Relaxed structures: amorphous SiO2/HfO2 with an oxide layer of 75% Be and 25% Mo

Each slab has the added oxide between SiO2 below and HfO2 above. Learned potentials melted, quenched and relaxed it. DFT then relaxed only its middle, for up to 12 steps.

A slab (Be6Hf24Mo2O108Si24), relaxed in r2SCAN:
164
Lattice="10.5 0 0 0 10.5 0 0 0 28" pbc="T T F"
O 4.016 4.548 5.103
O 1.372 5.433 5.222
O 9.2 5.596 5.175
O 5.059 8.904 5.184
O 6.581 5.103 5.309
O 3.246 7.139 5.282
O 7.426 7.683 5.348
O 7.062 10.428 5.421
O 5.934 2.507 5.467
O 8.515 2.015 5.57
O 2.529 9.743 5.561
O 0.161 3.307 5.743
Si 2.9 5.617 5.69
Si 5.436 4.038 5.774
Si 7.759 6.128 5.757
Si 6.535 8.962 5.85
O 0.315 0.647 5.873
Si 0.003 4.905 5.896
Si 3.629 8.592 5.854
Si 7.073 1.446 6
Si 9.963 1.967 6.273
Si 1.467 10.311 6.646
O 2.956 5.472 7.316
O 5.168 4.098 7.39
O 7.894 6.068 7.368
O 0.84 8.974 7.364
O 10.377 5.223 7.495
O 3.792 8.636 7.49
O 6.391 8.9 7.489
O 7.075 1.338 7.619
O 2.117 0.875 7.72
O 5.305 6.587 7.849
O 9.82 1.981 7.893
Si 4.356 5.309 8.114
O 4.625 1.343 8.198
Si 5.158 8.145 8.231
Si 9.157 5.873 8.348
Si 10.444 8.779 8.766
O 9.37 10.027 8.826
Si 3.212 1.012 8.873
Si 6.105 1.548 8.897
O 9.679 7.337 8.852
Si 9.633 1.092 9.197
O 8.677 4.742 9.441
O 6.473 3.028 9.555
O 4.138 5.117 9.71
O 3.185 10.119 9.681
O 5.111 8.277 9.802
O 6.308 0.412 10.028
O 0.51 1.064 9.979
O 2.83 2.139 9.993
O 8.685 2.008 10.139
Si 7.935 3.448 10.131
O 0.889 8.855 10.097
Si 2.167 9.553 10.809
Si 1.593 1.685 10.958
Si 4.09 5.253 11.343
Si 4.598 8.202 11.332
O 8.011 9.346 11.474
Si 6.71 10.265 11.48
O 3.011 8.434 11.578
O 1.014 2.938 11.73
O 7.966 3.957 11.71
O 1.943 0.338 11.826
O 2.489 5.176 11.77
O 4.768 6.68 11.81
O 8.762 6.809 11.951
O 5.459 9.348 12.063
O 4.891 4.213 12.224
O 6.838 0.983 12.543
Be 8.489 8.336 12.477
Si 1.576 4.162 12.633
Mo 8.844 5.235 12.707
O 0.128 4.87 13.031
Be 4.963 4.31 13.746
O 2.329 3.469 13.866
O 8.718 8.513 13.969
O 7.953 5.38 14.116
O 5.097 2.85 14.341
Hf 6.448 1.313 14.393
O 2.301 6.49 14.569
Be 3.914 6.825 14.718
Be 8.951 9.884 14.693
O 4.672 5.462 14.799
O 7.802 2.555 14.978
Hf 3.324 2.254 15.067
O 10.174 6.646 15.125
O 4.279 8.251 15.072
O 4.477 0.453 15.233
Be 9.037 7.675 15.211
O 10.311 10.179 15.247
O 7.595 10.385 15.327
O 1.77 1.417 16.004
Mo 1.228 6.402 15.956
Si 4.341 9.492 16.073
O 0.913 4.712 16.502
O 3.29 3.404 16.684
O 8.502 7.891 16.695
Hf 7.837 3.14 16.84
O 0.95 8.11 16.788
Hf 0.936 10.225 16.797
Hf 4.724 4.979 16.883
O 8.551 5.047 16.855
O 5.953 3.496 16.98
O 2.948 6.431 17.107
O 3.016 9.484 17.097
O 5.609 9.513 17.071
O 6.224 6.431 17.187
Be 7.812 6.414 17.201
O 9.891 2.776 17.342
Hf 7.495 9.85 17.316
Hf 1.44 2.898 17.483
O 7.756 1.266 17.894
O 9.644 10.091 17.854
O 0.98 1.17 18.458
O 0.453 6.482 18.521
Hf 2.619 7.855 18.478
Hf 9.714 4.9 18.572
Hf 9.703 8.084 18.582
O 4.685 5.192 18.881
O 8.228 6.454 18.864
Hf 9.53 1.471 18.96
O 8.328 3.46 19.181
O 0.899 3.808 19.183
Hf 5.983 6.643 19.164
O 4.488 8.04 19.179
O 1.036 8.927 19.193
O 7.864 8.949 19.164
O 2.756 5.224 20.792
O 6.258 5.225 20.791
O 9.756 5.224 20.79
O 2.755 10.476 20.803
O 6.257 10.475 20.801
O 9.754 10.475 20.806
O 2.756 2.695 20.99
O 6.253 2.696 20.991
O 9.754 2.697 20.992
O 2.756 7.95 20.996
O 6.254 7.949 20.995
O 9.756 7.949 20.996
Hf 1.006 3.81 21.273
Hf 4.505 3.809 21.275
Hf 8.004 3.811 21.273
Hf 1.006 9.063 21.288
Hf 4.506 9.062 21.286
Hf 8.005 9.063 21.287
Hf 2.755 1.226 22.386
Hf 6.255 1.224 22.385
Hf 9.754 1.228 22.387
Hf 2.755 6.471 22.378
Hf 6.254 6.472 22.378
Hf 9.755 6.47 22.378
O 1.005 5.175 22.748
O 4.506 5.175 22.748
O 8.008 5.176 22.748
O 1.005 2.372 22.802
O 4.503 2.37 22.806
O 8.003 2.372 22.804
O 1.005 7.616 22.807
O 4.504 7.616 22.808
O 8.003 7.616 22.806
O 1.006 10.43 22.763
O 4.509 10.428 22.76
O 8.003 10.429 22.762

A slab (Be6Hf24Mo2O108Si24), relaxed in r2SCAN:
164
Lattice="10.5 0 0 0 10.5 0 0 0 29" pbc="T T F"
O 6.726 3.791 5.423
O 4.233 2.712 5.492
O 1.91 1.123 5.882
O 9.252 4.657 5.919
Si 5.255 3.833 6.108
O 4.84 5.424 6.086
O 0.233 6.815 6.236
O 0.331 9.541 6.258
Si 3.357 1.663 6.409
Si 7.985 3.82 6.45
O 4.16 0.255 6.636
O 8.543 8.26 6.711
O 8.288 2.269 6.769
Si 10.364 5.351 6.874
Si 10.164 8.204 6.871
Si 1.011 0.326 6.983
O 1.026 4.237 7.017
O 6.202 9.382 7.11
O 4.175 7.852 7.242
Si 4.406 6.244 7.452
Si 4.647 9.438 7.49
O 10.489 1.35 7.689
O 2.946 2.609 7.69
O 5.408 3.419 7.704
O 7.623 4.59 7.841
O 3.037 5.492 7.843
Si 7.622 9.087 7.764
Si 8.918 1.454 8.007
Si 2.288 4.052 8.018
O 8.337 10.475 8.101
O 1.908 10.267 8.208
O 9.9 5.67 8.406
O 10.433 8.205 8.485
Si 6.268 4.406 8.694
O 5.475 5.844 8.661
O 4.267 9.809 9.031
O 7.386 8.302 9.149
O 8.599 2.178 9.405
Si 10.288 6.881 9.412
Si 2.859 10.456 9.51
O 2.058 3.911 9.62
O 2.904 1.453 10.064
O 6.561 3.707 10.116
O 0.9 6.238 10.376
O 9.179 7.208 10.552
Si 7.853 2.842 10.675
O 3.285 7.006 10.659
Si 7.824 8.059 10.664
Si 2.403 2.814 10.75
O 2.495 9.63 10.845
O 6.678 7.169 11.362
O 8.03 9.46 11.419
O 8.786 3.804 11.528
Si 1.997 6.397 11.506
O 7.409 1.559 11.59
O 1.027 2.63 11.593
Si 3.133 8.365 11.587
O 3.688 3.262 11.689
Si 8.271 0.331 12.236
O 9.894 0.623 12.167
O 4.551 8.489 12.332
O 2.312 5.157 12.498
Si 5.586 7.208 12.537
O 1.898 7.73 12.474
O 4.881 5.72 12.586
Si 0.394 1.725 12.796
Si 3.813 4.515 12.757
Be 9.299 3.892 12.89
O 1.72 1.246 13.586
O 9.201 5.281 13.738
O 7.806 0.122 13.758
O 9.879 2.663 13.755
O 6.297 7.542 13.922
O 4.139 3.761 14.168
Hf 3.432 1.732 14.506
Be 8.323 9.493 14.628
O 9.757 9.015 14.777
O 7.551 3.434 14.904
O 5.518 1.797 15.14
Be 8.856 2.496 15.145
Mo 8.528 5.118 15.339
O 3.695 10.403 15.278
O 6.693 5.569 15.495
O 7.216 9.215 15.762
Hf 6.109 7.534 15.891
O 2.541 2.427 16.03
Hf 5.771 3.659 15.976
Si 0.189 9.332 16.004
O 9.536 3.775 16.142
O 0.518 0.432 16.249
O 8.457 1.353 16.189
Hf 6.597 0.53 16.307
O 4.242 7.713 16.317
O 1.53 8.527 16.336
O 9.193 6.385 16.413
Be 1.274 1.759 16.453
O 4.217 4.902 16.719
Hf 3.299 9.348 16.792
O 1.179 4.918 17.239
O 9.76 9.186 17.407
O 5.498 1.917 17.616
O 5.255 9.834 17.636
O 6.821 4.122 17.685
O 6.963 7.224 17.734
O 0.575 2.279 17.752
Mo 2.835 4.793 17.83
Hf 9.541 0.727 17.945
Hf 9.885 4.017 18.242
O 7.598 0.239 18.315
O 3.034 0.52 18.422
Be 4.643 0.673 18.433
Hf 9.408 7.406 18.378
O 8.684 2.519 18.826
O 3.095 3.332 18.778
O 8.716 5.504 18.99
O 2.876 6.107 19.019
Hf 6.697 2.404 19.189
Hf 6.707 5.761 19.208
Hf 6.543 9.144 19.279
Hf 1.761 1.846 19.387
O 0.442 7.17 19.621
O 8.297 8.289 19.603
O 0.2 0.609 19.671
O 5.536 0.604 19.8
O 0.566 3.878 19.791
O 5.714 4.06 19.848
O 5.569 7.431 19.814
Be 1.62 6.262 19.956
O 1.567 2.271 21.432
O 6.817 2.273 21.431
O 1.564 5.761 21.433
O 6.816 5.763 21.433
O 1.563 9.262 21.43
O 6.812 9.267 21.428
O 4.289 2.264 21.632
O 9.538 2.265 21.626
O 4.287 5.761 21.633
O 9.537 5.764 21.629
O 4.284 9.259 21.626
O 9.536 9.265 21.62
Hf 0.15 0.515 21.912
Hf 5.398 0.511 21.913
Hf 0.153 4.014 21.916
Hf 5.404 4.013 21.92
Hf 0.15 7.514 21.913
Hf 5.399 7.511 21.916
Hf 2.814 2.261 23.019
Hf 8.065 2.263 23.016
Hf 2.813 5.759 23.021
Hf 8.065 5.764 23.018
Hf 2.812 9.257 23.017
Hf 8.064 9.264 23.012
O 1.516 0.515 23.386
O 3.957 0.506 23.439
O 6.768 0.517 23.385
O 9.209 0.511 23.437
O 1.52 4.014 23.394
O 3.962 4.009 23.445
O 6.771 4.017 23.395
O 9.212 4.012 23.439
O 1.516 7.511 23.389
O 3.958 7.511 23.444
O 6.768 7.518 23.387
O 9.209 7.517 23.438

A slab (Be6Hf24Mo2O108Si24), relaxed in r2SCAN:
164
Lattice="10.5 0 0 0 10.5 0 0 0 29" pbc="T T F"
O 2.177 1.953 5.229
O 4.917 3.121 5.49
O 10.025 1.533 5.646
O 7.594 2.522 5.743
O 1.139 9.95 5.748
O 7.888 10.375 5.875
Si 1.027 1.058 6.007
Si 3.613 2.255 6.001
O 4.228 0.771 6.175
Si 8.544 1.323 6.291
Si 6.32 3.353 6.327
O 6.665 4.953 6.335
O 7.317 7.693 6.273
O 0.892 7.412 6.487
O 9.104 5.886 6.608
O 3.289 8.769 6.626
O 0.946 4.78 6.829
Si 1.653 8.799 6.796
Si 7.544 6.204 6.915
Si 7.343 9.203 6.876
Si 0.102 6.146 7.137
Si 4.272 9.977 7.145
O 3.107 3.1 7.301
O 5.803 9.532 7.267
O 1.308 1.248 7.612
O 6.145 2.661 7.806
Si 2.081 4.221 7.837
O 8.712 1.345 7.936
O 3.034 5.487 8.192
O 8.376 9.32 8.156
O 1.35 9.315 8.337
O 3.615 0.023 8.53
O 7.179 6.339 8.494
Si 2.012 0.276 8.724
O 10.498 6.438 8.717
Si 8.544 0.18 9.06
O 1.311 3.626 9.083
Si 5.636 2.996 9.345
O 5.111 4.511 9.28
Si 4.051 5.689 9.406
O 4.862 7.08 9.362
Si 6.428 6.921 9.744
O 4.447 2.1 9.975
O 9.739 0.367 10.132
O 7.268 0.222 10.155
O 2.044 0.896 10.214
O 7.025 8.317 10.152
Si 0.176 6.647 10.322
O 6.869 2.986 10.385
Si 1.097 3.749 10.663
O 1.083 7.867 10.784
O 3.359 5.685 10.865
Si 3.2 1.809 10.986
O 10.418 2.743 11.014
O 0.712 5.266 11
O 6.739 5.933 10.977
O 9.219 6.871 11.015
Si 6.681 9.533 11.127
Si 9.758 1.366 11.431
O 2.452 3.224 11.362
O 5.116 9.582 11.497
O 8.612 4.388 11.8
Si 8.165 5.927 11.751
Si 7.519 3.18 11.852
Be 1.704 8.457 11.972
O 8.346 1.797 12.139
Si 3.504 6.291 12.324
O 3.582 1.19 12.385
O 3.134 7.936 12.427
O 0.145 0.592 12.505
O 7.133 9.01 12.696
O 5.013 6.451 12.901
O 6.492 3.689 13.022
O 7.846 6.42 13.276
Hf 5.022 8.64 13.258
O 2.507 5.72 13.436
O 1.127 8.914 13.415
Si 0.776 -0.001 13.829
Be 3.161 1.495 13.788
Be 7.62 7.915 13.867
Hf 6.317 5.257 14.208
O 4.748 10.317 14.428
O 1.975 0.806 14.456
Hf 2.024 7.33 14.594
O 6.269 7.733 14.742
O 3.993 2.442 14.795
O 8.802 8.197 14.998
O 10.082 10.481 14.984
O 6.615 1.724 15.158
O 3.812 7.901 15.168
Be 3.712 3.794 15.514
O 4.67 5.019 15.489
O 0.93 6.031 15.567
Mo 5.18 1.034 15.652
O 7.452 4.833 15.734
Be 5.205 7.711 15.849
O 1.047 8.626 16.041
Mo 9.859 9.038 16.099
O 2.889 3.999 16.938
O 3.979 1.638 17.128
O 5.731 10.429 17.122
O 7.721 2.204 17.345
O 5.454 7.201 17.305
Hf 0.554 5.794 17.445
Hf 7.724 4.122 17.507
Hf 4.312 5.468 17.545
O 9.753 7.394 17.462
Be 2.891 2.61 17.57
O 9.494 10.064 17.615
O 2.505 6.753 17.749
O 9.663 4.497 17.808
O 5.837 4.459 18.185
O 2.449 9.856 18.328
Hf 7.752 0.74 18.609
Hf 4.252 0.362 18.702
Hf 0.734 0.41 18.844
O 2.206 1.979 18.795
O 9.581 1.62 19.062
O 5.928 1.486 19.195
Hf 6.02 7.65 19.236
O 7.581 9.035 19.159
Hf 2.468 7.97 19.308
Hf 9.329 7.861 19.37
O 4.261 6.285 19.54
O 0.641 6.38 19.529
O 7.739 6.395 19.518
O 4.449 8.917 19.451
O 0.525 9.014 19.636
O 7.723 3.67 20.336
O 4.196 3.616 20.453
O 0.701 3.659 20.484
O 3.966 1.044 20.646
O 0.835 1.085 20.715
O 7.797 1.141 20.702
Hf 2.442 2.678 20.894
Hf 5.966 2.684 20.858
Hf 9.461 2.676 20.882
O 2.441 7.112 21.279
O 5.942 7.111 21.273
O 9.455 7.107 21.278
Hf 0.712 5.574 21.477
Hf 4.212 5.577 21.476
Hf 7.717 5.575 21.475
O 5.951 9.683 21.944
O 2.461 4.588 21.974
O 5.962 4.591 21.973
O 9.461 4.584 21.983
O 2.446 9.682 21.955
O 9.445 9.678 21.958
Hf 0.691 0.28 22.503
Hf 4.193 0.283 22.493
Hf 7.694 0.282 22.504
O 2.451 1.618 22.658
O 5.95 1.618 22.66
O 9.452 1.614 22.676
Hf 2.448 8.014 23.084
Hf 5.949 8.019 23.079
Hf 9.451 8.011 23.086
O 0.702 6.76 23.223
O 4.202 6.763 23.216
O 7.702 6.765 23.213
O 0.697 9.2 23.804
O 4.204 9.205 23.796
O 7.691 9.203 23.804

A slab (Be6Hf24Mo2O108Si24), relaxed in r2SCAN:
164
Lattice="10.5 0 0 0 10.5 0 0 0 28" pbc="T T F"
O 7.251 0.693 5.096
O 0.292 7.362 5.127
O 4.544 0.043 5.18
O 9.718 9.804 5.212
O 3.735 7.748 5.321
O 1.915 9.595 5.252
O 0.119 4.393 5.545
O 5.562 2.706 5.57
Si 5.759 1.071 5.733
Si 0.486 8.895 5.696
Si 3.477 9.357 5.702
Si 8.717 0.44 5.828
O 9.642 1.796 5.826
O 4.323 5.068 5.826
Si 0.344 5.976 6.023
Si 3.5 6.407 6.283
Si 5.507 4.121 6.442
Si 10.071 3.192 6.539
O 1.92 6.02 6.501
O 6.832 5.11 6.573
O 9.479 6.137 6.953
O 5.866 0.78 7.329
O 8.721 3.647 7.304
O 0.529 8.757 7.331
O 3.595 9.379 7.33
O 8.28 10.356 7.299
Si 8.234 5.179 7.44
O 4.152 6.838 7.71
O 6.113 8.684 7.716
O 0.654 3.058 7.755
O 5.189 3.599 7.95
Si 6.819 10.139 7.983
Si 4.563 8.34 8.134
O 0.574 0.648 8.327
Si 0.458 9.596 8.703
O 7.959 5.528 8.96
Si 0.635 2.101 9.05
Si 4.865 3.964 9.472
O 9.676 8.943 9.496
O 6.892 10.403 9.556
O 4.369 8.579 9.679
O 1.616 9.351 9.815
O 3.701 5.074 9.92
O 1.906 2.434 9.997
O 9.88 2.236 10.076
O 4.508 2.585 10.24
O 5.961 4.736 10.421
O 10.261 4.836 10.36
Si 8.685 5.399 10.391
Si 3.171 2.069 10.929
Si 9.216 8.353 10.931
O 3.315 0.483 10.969
O 8.558 6.887 10.959
Si 9.749 3.452 11.149
Si 4.717 5.508 11.176
Si 2.183 9.85 11.236
Si 6.938 10.328 11.173
O 8.259 4.106 11.328
Si 4.549 8.473 11.268
O 5.09 7 11.578
O 8.175 9.365 11.558
O 5.618 9.55 11.758
O 7.082 1.225 11.88
O 3.055 8.65 11.899
O 10.449 8.196 12.024
O 1.15 0.076 12.264
O 2.965 2.566 12.55
O 4.199 4.828 12.511
O 10.431 3.02 12.569
Be 6.353 1.491 13.158
O 5.487 2.656 13.441
Si 4.19 3.524 13.452
Mo 10.49 8.859 13.765
Hf 1.573 1.417 13.854
O 9.091 9.712 14.055
Si 10.148 3.525 14.154
O 6.337 0.323 14.274
O 8.753 4.193 14.379
O 4.083 9.15 14.538
O 0.986 4.306 14.562
O 1.3 9.954 14.596
O 10.405 2.011 14.896
O 3.897 4.123 14.915
O 10.459 7.553 14.909
O 2.985 1.477 15.139
O 6.677 8.12 15.153
Mo 5.59 9.528 15.215
Be 8.03 4.528 15.687
Be 5.058 4.771 15.715
O 6.566 5.163 15.805
Be 1.52 4.468 15.985
Be 1.683 9.764 16.028
O 1.561 5.86 16.747
O 5.443 0.116 16.81
O 8.335 3.103 16.754
O 8.771 5.632 16.778
O 1.768 8.468 16.828
O 1.48 3.128 16.855
O 1.426 0.475 16.978
O 4.486 5.471 16.998
Hf 6.901 6.976 16.972
O 4.933 8.056 16.98
O 8.6 8.126 17.006
O 8.543 0.547 17.094
O 5.047 2.753 17.079
Hf 10.202 1.893 17.233
Hf 3.112 1.991 17.156
Hf 10.315 6.976 17.228
Hf 6.842 1.795 17.414
Hf 3.194 6.985 17.439
Hf 8.599 4.447 18.519
Hf 8.588 9.583 18.495
Hf 5.075 4.295 18.558
O 6.808 8.503 18.637
O 10.414 8.517 18.634
Hf 5.072 9.514 18.563
Hf 1.567 9.704 18.614
O 10.046 3.148 18.696
O 3.35 0.573 18.759
O 6.836 3.232 18.839
O 3.236 3.333 18.8
O 6.72 5.802 18.763
O 10.089 5.923 18.947
O 3.275 8.47 18.894
O 6.731 0.539 19.002
O 10.348 0.546 18.959
O 3.152 5.782 19.076
Be 2.277 4.447 19.23
O 1.545 4.696 20.636
O 5.044 4.694 20.634
O 8.542 4.697 20.637
O 1.546 9.947 20.633
O 5.043 9.943 20.635
O 8.542 9.946 20.632
O 1.545 1.973 20.829
O 5.043 1.97 20.829
O 8.543 1.972 20.828
O 1.543 7.221 20.827
O 5.043 7.218 20.829
O 8.543 7.221 20.828
Hf 3.293 0.856 21.12
Hf 6.793 0.856 21.119
Hf 10.293 0.858 21.116
Hf 3.292 6.105 21.117
Hf 6.792 6.105 21.12
Hf 10.292 6.107 21.12
Hf 1.545 3.441 22.22
Hf 5.044 3.44 22.218
Hf 8.544 3.441 22.219
Hf 1.544 8.691 22.216
Hf 5.044 8.689 22.218
Hf 8.544 8.692 22.215
O 3.294 2.291 22.646
O 6.794 2.291 22.645
O 10.293 2.293 22.644
O 3.294 4.732 22.59
O 6.791 4.732 22.592
O 10.293 4.735 22.592
O 3.292 7.541 22.642
O 6.794 7.541 22.644
O 10.293 7.544 22.643
O 3.293 9.982 22.592
O 6.794 9.982 22.591
O 10.293 9.985 22.585

A slab (Be6Hf24Mo2O108Si24), relaxed in r2SCAN:
164
Lattice="10.5 0 0 0 10.5 0 0 0 28" pbc="T T F"
O 6.674 5.241 5.017
O 9.338 4.465 5.157
O 8.583 6.984 5.246
O 5.724 2.921 5.261
O 5.652 0.36 5.39
O 0.932 2.723 5.533
O 3.814 4.537 5.472
O 0.122 8.522 5.488
O 7.84 9.416 5.484
Si 8.158 5.497 5.646
O 5.369 8.294 5.637
O 1.144 0.239 5.731
Si 5.435 4.437 5.715
O 3.397 1.702 5.824
O 3.029 6.829 5.853
Si 9.041 8.372 5.902
Si 5.002 1.686 6.007
Si 0.051 3.935 6.111
Si 6.322 9.556 6.05
Si 1.845 1.586 6.234
O 1.177 5.092 6.333
Si 1.333 9.261 6.335
Si 2.759 5.348 6.434
O 2.973 9.179 6.378
Si 4.019 7.942 6.469
O 5.596 4.886 7.278
O 8.157 5.403 7.274
O 9.838 3.473 7.506
O 8.956 8.503 7.524
O 5.412 1.902 7.552
O 6.14 9.698 7.668
O 1.737 1.59 7.853
O 4.577 7.365 7.905
O 0.969 8.95 7.892
O 3.217 5.222 8.017
Si 8.679 4.283 8.324
Si 4.744 5.787 8.331
Si 9.995 9.21 8.537
O 9.903 0.354 8.586
O 7.448 3.324 8.782
Si 6.208 2.322 8.892
Si 0.764 1.182 9.086
Si 5.859 10.009 9.251
O 6.618 0.914 9.555
O 9.267 4.949 9.64
O 4.273 10.141 9.717
O 5.258 5.745 9.832
O 1.684 0.143 9.932
O 5.312 3.201 9.882
O 9.76 8.406 9.912
O 0.459 2.38 10.145
O 6.479 8.936 10.259
Si 3.118 0.248 10.671
Si 5.672 4.511 10.804
O 3.446 1.744 11.151
Si 8.815 4.887 11.199
O 7.197 4.758 11.301
Si 9.531 7.93 11.447
O 9.462 6.31 11.715
Si 0.238 2.566 11.76
O 9.398 3.501 11.852
Si 6.603 8.596 11.853
O 4.618 4.171 11.987
O 8.201 8.534 12.086
O 2.622 9.897 12.051
O 5.802 7.266 12.157
O 0.239 8.708 12.212
Si 4.358 2.559 12.274
O 0.301 0.993 12.362
O 5.767 1.851 12.462
Si 1.018 10.043 12.624
O 1.263 3.453 12.663
O 6.12 9.744 12.942
Be 6.155 0.762 13.403
Be 5.041 6.981 13.406
O 3.445 2.502 13.613
Be 3.095 9.445 13.674
O 4.006 8.13 13.949
Be 5.171 9.355 14.209
O 1.491 9.763 14.164
Mo 2.049 3.975 14.341
O 3.374 5.092 14.264
O 4.058 10.497 14.269
O 5.529 6.225 14.641
O 8.236 3.267 14.816
O 6.247 1.061 14.992
O 0.825 5.064 15.042
Be 4.863 4.941 15.246
O 5.274 3.376 15.33
Hf 4.023 1.562 15.467
O 5.796 8.987 15.591
O 2.406 2.969 15.769
Mo 7.012 2.756 15.859
Hf 4.503 7.448 15.991
Hf 0.953 9.673 16.22
O 2.473 0.592 16.526
O 2.554 7.976 16.568
O 10.342 7.98 16.575
O 9.976 0.266 16.727
O 4.487 5.502 16.711
Hf 0.689 6.004 17.004
Hf 6.48 10.263 17.032
O 7.752 1.419 17.064
O 6.987 3.949 17.2
O 4.903 1.106 17.318
O 9.516 5.185 17.45
O 7.654 8.599 17.648
O 2.146 4.916 17.717
O 4.812 8.203 17.878
Hf 2.445 1.294 18.427
Hf 9.444 1.35 18.445
O 1.205 9.703 18.372
O 0.728 2.099 18.455
Hf 3.928 4.865 18.511
Hf 9.755 8.388 18.531
Hf 2.72 8.293 18.595
Hf 8.01 4.903 18.674
O 0.939 7.172 18.698
O 6.186 5.934 18.821
O 3.521 2.908 19.139
Hf 6.458 7.917 19.1
O 6.218 10.117 19.076
O 8.537 3.029 19.253
O 8.54 6.859 19.315
O 9.024 10.106 19.314
O 3.579 10.225 19.3
Be 5.046 0.488 19.441
O 3.449 6.575 19.358
O 4.85 1.282 20.905
O 10.101 1.29 20.91
O 4.844 4.785 20.9
O 10.095 4.799 20.907
O 4.851 8.28 20.908
O 10.103 8.304 20.917
O 2.32 1.288 21.102
O 7.57 1.289 21.106
O 2.314 4.788 21.093
O 7.567 4.794 21.1
O 2.321 8.291 21.105
O 7.573 8.293 21.112
Hf 3.431 3.039 21.382
Hf 8.68 3.043 21.387
Hf 3.434 6.537 21.384
Hf 8.685 6.543 21.396
Hf 3.436 10.039 21.389
Hf 8.689 10.043 21.401
Hf 0.847 1.292 22.495
Hf 6.096 1.286 22.493
Hf 0.847 4.792 22.49
Hf 6.092 4.787 22.488
Hf 0.852 8.293 22.5
Hf 6.098 8.286 22.497
O 1.99 3.042 22.912
O 4.795 3.038 22.859
O 7.237 3.039 22.912
O 10.046 3.05 22.861
O 1.996 6.537 22.911
O 4.799 6.531 22.862
O 7.242 6.536 22.921
O 10.054 6.547 22.87
O 1.996 10.043 22.917
O 4.801 10.035 22.866
O 7.242 10.04 22.923
O 10.052 10.051 22.881

A slab (Be6Hf24Mo2O108Si24), relaxed in r2SCAN:
164
Lattice="10.5 0 0 0 10.5 0 0 0 28" pbc="T T F"
O 9.456 5.36 5.131
O 4.896 7.964 5.127
O 6.75 5.894 5.153
O 4.37 0.25 5.428
O 0.571 7.324 5.428
O 1.628 4.806 5.514
O 2.514 9.02 5.529
O 4.18 5.397 5.585
Si 5.356 6.507 5.746
O 6.089 2.103 5.894
O 3.513 2.834 5.872
Si 0.357 5.767 5.867
Si 4.083 9.208 5.851
O 0.042 10.028 5.881
Si 8.049 5.33 5.958
Si 1.043 8.726 6.088
Si 4.574 1.642 6.245
Si 3.06 4.377 6.186
O 7.927 3.803 6.466
O 8.487 1.21 6.663
Si 7.349 2.369 6.875
Si 9.803 0.37 7.085
O 8.207 6.273 7.278
O 5.62 6.753 7.329
O 4.476 9.098 7.432
O 0.142 5.611 7.487
O 1.114 8.47 7.68
O 0.369 1.413 7.79
O 2.906 4.525 7.809
O 4.504 1.344 7.85
O 9.441 9.755 8.214
Si 4.758 7.742 8.266
O 6.78 2.412 8.411
Si 9.351 6.058 8.392
O 3.315 7.041 8.433
Si 0.017 8.71 8.838
Si 5.478 1.684 9.091
Si 2.961 5.586 9.078
O 9.645 7.42 9.184
Si 0.399 1.884 9.323
O 1.835 2.559 9.582
O 9.755 2.968 9.604
O 8.754 5.188 9.611
O 5.537 7.939 9.646
O 2.968 0.257 10.028
O 6.031 0.45 9.961
O 1.615 5.873 9.999
O 4.459 2.464 10.102
O 1.068 8.855 10.062
O 4.061 5.133 10.208
O 10.46 0.694 10.32
Si 3.009 1.832 10.447
Si 9.388 4.126 10.613
Si 2.294 9.525 10.852
Si 5.078 8.117 11.19
O 3.497 8.486 11.175
Si 6.479 0.273 11.519
O 8.053 0.697 11.555
O 0.072 4.682 11.585
Si 1.276 5.809 11.6
Si 9.611 0.289 11.656
O 8.312 3.722 11.8
Si 4.25 5.325 11.838
O 6.128 9.181 11.834
O 9.569 9.194 11.863
O 2.525 1.994 11.969
O 5.114 6.714 12.007
O 1.735 10.055 12.24
O 2.682 5.488 12.384
O 5.718 1.219 12.548
O 4.94 4.219 12.742
O 0.669 6.914 12.661
O 10.396 1.034 12.864
O 8.101 6.433 12.874
Si 1.588 1.066 12.967
Mo 8.422 4.749 13.349
Hf 8.951 8.202 13.386
O 1.195 2.649 13.88
Be 5.658 3.614 13.904
Be 5.441 1.172 14.014
O 2.535 0.599 14.223
O 7.073 4.302 14.345
O 7.794 9.354 14.294
O 9.809 4.73 14.364
Hf 1.354 6.801 14.638
O 5.386 10.327 14.804
O 5.555 2.452 14.941
O 10.009 7.652 15.018
O 2.84 8.015 15.018
Be 6.891 10.102 15.244
O 1.915 4.984 15.305
Hf 3.473 9.961 15.418
Mo 1.286 3.272 15.492
O 2.462 2.245 16.223
O 7.316 0.459 16.531
O 10.41 2.837 16.495
O 1.057 6.951 16.775
O 1.912 9.805 16.75
Hf 6.213 2.148 16.936
O 7.933 6.049 16.986
O 4.495 6.332 16.989
O 7.875 8.553 16.959
O 4.559 8.824 16.985
O 4.376 1.044 17.091
Hf 9.575 7.378 17.148
O 8.068 2.879 17.399
Hf 6.223 7.465 17.447
Hf 2.836 7.603 17.426
Be 3.145 2.058 17.699
Be 9.557 2.538 17.881
O 5.987 3.854 18.061
O 3.245 3.5 18.175
O 9.902 9.026 18.299
Hf 7.968 10.161 18.319
Hf 7.909 4.654 18.443
Hf 4.336 4.977 18.523
Hf 1.065 10.251 18.481
Hf 4.52 10.169 18.568
O 9.736 1.067 18.679
O 9.8 3.793 18.834
O 6.26 8.987 18.813
O 6.275 1.048 18.875
O 2.632 1.089 18.9
O 9.783 6.25 18.909
O 2.741 8.973 18.937
O 6.261 6.235 18.994
O 2.779 6.311 18.961
Be 0.169 4.955 19.207
O 0.954 5.161 20.585
O 4.46 5.162 20.587
O 7.954 5.158 20.588
O 0.953 10.411 20.584
O 4.463 10.411 20.586
O 7.954 10.409 20.589
O 0.953 2.434 20.777
O 4.456 2.436 20.779
O 7.953 2.434 20.785
O 0.955 7.685 20.777
O 4.458 7.686 20.78
O 7.956 7.684 20.782
Hf 2.705 1.322 21.068
Hf 6.204 1.318 21.074
Hf 9.703 1.319 21.071
Hf 2.706 6.572 21.068
Hf 6.206 6.569 21.072
Hf 9.704 6.57 21.07
Hf 0.955 3.905 22.166
Hf 4.455 3.905 22.169
Hf 7.954 3.905 22.172
Hf 0.957 9.155 22.167
Hf 4.459 9.155 22.169
Hf 7.957 9.154 22.171
O 2.704 5.198 22.538
O 6.204 5.196 22.546
O 9.703 5.197 22.543
O 2.706 10.448 22.537
O 6.205 10.445 22.547
O 9.705 10.447 22.544
O 2.703 2.758 22.592
O 6.202 2.755 22.599
O 9.705 2.757 22.596
O 2.706 8.008 22.594
O 6.207 8.004 22.598
O 9.708 8.007 22.594
